Relaxed structures: WSi2 on GaSb(001)

The contact is strained to fit the semiconductor's face, in one or more orientations, and the learned potential PET-MAD chose the terminations. DFT then relaxed each cell, with the semiconductor's middle held.

A periodic cell with two interfaces (Ga45Sb40Si72W36), relaxed in r2SCAN:
193
Lattice="4.3361 8.6722 0 -8.6722 4.3361 0 2.8743 2.8556 42.3636" pbc="T T T"
Ga -2.168 2.168 0.766
Ga -6.504 6.504 0.766
Ga -2.168 6.504 0.766
Ga 2.168 6.504 0.766
Ga -2.168 10.84 0.766
Sb -6.504 4.336 2.3
Sb -2.168 4.336 2.3
Sb 2.168 4.336 2.3
Sb -2.168 8.672 2.3
Sb 2.168 8.672 2.3
Ga -4.336 4.336 3.833
Ga 0 4.336 3.833
Ga -4.336 8.672 3.833
Ga 0 8.672 3.833
Ga 4.336 8.672 3.833
Sb 0 2.168 5.366
Sb -4.336 6.504 5.366
Sb 0 6.504 5.366
Sb -4.336 10.84 5.366
Sb 0 10.84 5.366
Ga -2.168 2.167 6.927
Ga -6.513 6.532 6.91
Ga -2.158 6.533 6.897
Ga 2.158 6.473 6.898
Ga -2.159 10.811 6.91
Sb -6.507 4.335 8.38
Sb -2.059 4.387 8.428
Sb 2.054 8.619 8.427
Sb 2.166 4.351 8.511
Sb -2.172 8.655 8.511
Ga -4.272 4.4 9.812
Ga 4.266 8.604 9.812
Ga 0.036 4.392 10.137
Ga -0.043 8.613 10.135
Ga -4.339 8.669 10.072
Sb -0.067 2.043 11.357
Sb 0.058 10.961 11.356
Sb -4.436 6.418 11.527
Sb -4.246 10.921 11.525
Sb -0.007 6.503 11.91
Ga -6.645 5.611 12.777
Ga -2.037 11.725 12.775
Ga 2.163 10.836 12.94
Ga -2.437 6.198 13.285
Ga 2.422 6.803 13.282
Si -1.535 3.663 14.8
Si 2.783 4.942 14.829
Si -2.805 8.063 14.829
Si 1.513 9.341 14.799
Si 1.457 2.242 14.888
Si -0.01 6.5 14.892
Si -1.479 10.761 14.888
Si -4.311 5.012 14.953
Si 4.288 7.989 14.953
W 0.658 4.334 16.11
W -2.179 5.792 16.106
W -5.04 7.219 16.149
W 2.157 7.211 16.106
W -0.679 8.669 16.109
W -3.655 10.118 16.149
W 3.606 10.122 16.166
W 0.706 11.553 16.167
W -2.179 13.005 16.193
Si 1.455 2.16 17.41
Si -1.48 3.615 17.397
Si -4.345 5.04 17.43
Si 2.86 5.045 17.385
Si -0.011 6.501 17.415
Si -2.883 7.957 17.385
Si 4.322 7.963 17.43
Si 1.457 9.388 17.397
Si -1.478 10.842 17.41
Si 0.705 4.329 18.715
Si -2.178 5.783 18.717
Si -5.065 7.229 18.713
Si 2.155 7.22 18.716
Si -0.728 8.674 18.715
Si -3.63 10.11 18.714
Si 3.604 10.122 18.723
Si 0.709 11.553 18.722
Si -2.18 13.005 18.718
W 1.436 2.174 20.016
W -1.456 3.609 20.013
W -4.341 5.058 20.015
W 2.876 5.055 20.005
W -0.012 6.502 20.005
W -2.9 7.946 20.006
W 4.318 7.944 20.012
W 1.431 9.394 20.014
W -1.458 10.829 20.018
Si 0.711 4.334 21.292
Si -2.18 5.78 21.291
Si -5.07 7.226 21.29
Si 2.155 7.222 21.289
Si -0.735 8.669 21.293
Si -3.626 10.112 21.291
Si 3.604 10.115 21.293
Si 0.709 11.559 21.292
Si -2.18 13.006 21.289
Si 1.434 2.167 22.627
Si -1.458 3.61 22.629
Si -4.348 5.055 22.631
Si 2.879 5.056 22.63
Si -0.013 6.502 22.632
Si -2.902 7.946 22.629
Si 4.325 7.945 22.628
Si 1.433 9.393 22.631
Si -1.459 10.838 22.629
W 0.702 4.337 23.902
W -2.179 5.777 23.912
W -5.067 7.217 23.908
W 2.153 7.23 23.905
W -0.736 8.671 23.913
W -3.619 10.113 23.903
W 3.603 10.117 23.909
W 0.71 11.56 23.916
W -2.181 13.003 23.91
Si 1.427 2.167 25.198
Si -1.453 3.604 25.205
Si -4.345 5.054 25.204
Si 2.879 5.057 25.201
Si -0.016 6.506 25.207
Si -2.899 7.941 25.206
Si 4.331 7.945 25.198
Si 1.429 9.394 25.203
Si -1.462 10.843 25.205
Si 0.717 4.354 26.508
Si -2.169 5.759 26.534
Si -5.087 7.223 26.489
Si 2.173 7.227 26.489
Si -0.746 8.688 26.533
Si -3.631 10.093 26.508
Si 3.597 10.092 26.522
Si 0.71 11.561 26.504
Si -2.175 13.029 26.522
W 2.878 5.058 27.726
W 1.425 2.169 27.753
W -1.459 3.555 27.808
W -4.333 5.056 27.814
W -0.008 6.53 27.768
W -2.906 7.917 27.769
W 4.332 7.942 27.753
W 1.418 9.391 27.81
W -1.458 10.892 27.809
Si 0.634 4.353 29.026
Si -5.116 7.189 28.964
Si 2.201 7.263 28.967
Si -3.549 10.093 29.029
Si 0.706 11.558 29.026
Si -2.063 5.682 29.089
Si -0.848 8.766 29.086
Si 3.546 10.035 29.117
Si -2.12 13.083 29.12
Ga -3.931 5.304 30.629
Ga 1.015 9.12 30.634
Ga 5.042 9.378 30.971
Ga 1.595 4.912 31.139
Ga -4.52 9.506 31.133
Sb 0.708 11.546 32.005
Sb 0.784 7.116 32.388
Sb -3.71 7.301 32.388
Sb 5.16 11.486 32.548
Sb -3.748 11.603 32.547
Ga -1.404 11.483 33.776
Ga 2.818 11.591 33.778
Ga -1.463 7.2 33.851
Ga -5.736 7.127 34.086
Ga 2.812 7.274 34.085
Sb -1.476 5.036 35.414
Sb -1.447 9.363 35.413
Sb 2.874 5.032 35.506
Sb 2.841 9.482 35.472
Sb -1.428 13.589 35.471
Ga 0.706 5.024 36.998
Ga -3.63 9.36 36.998
Ga 0.706 9.36 36.998
Ga 5.042 9.36 36.998
Ga 0.706 13.696 36.998
Sb -3.63 7.192 38.531
Sb 0.706 7.192 38.531
Sb -3.63 11.528 38.531
Sb 0.706 11.528 38.531
Sb 5.042 11.528 38.531
Ga -5.798 7.192 40.064
Ga -1.462 7.192 40.064
Ga 2.874 7.192 40.064
Ga -1.462 11.528 40.064
Ga 2.874 11.528 40.064
Sb -1.462 5.024 41.597
Sb 2.874 5.024 41.597
Sb -1.462 9.36 41.597
Sb 2.874 9.36 41.597
Sb -1.462 13.696 41.597
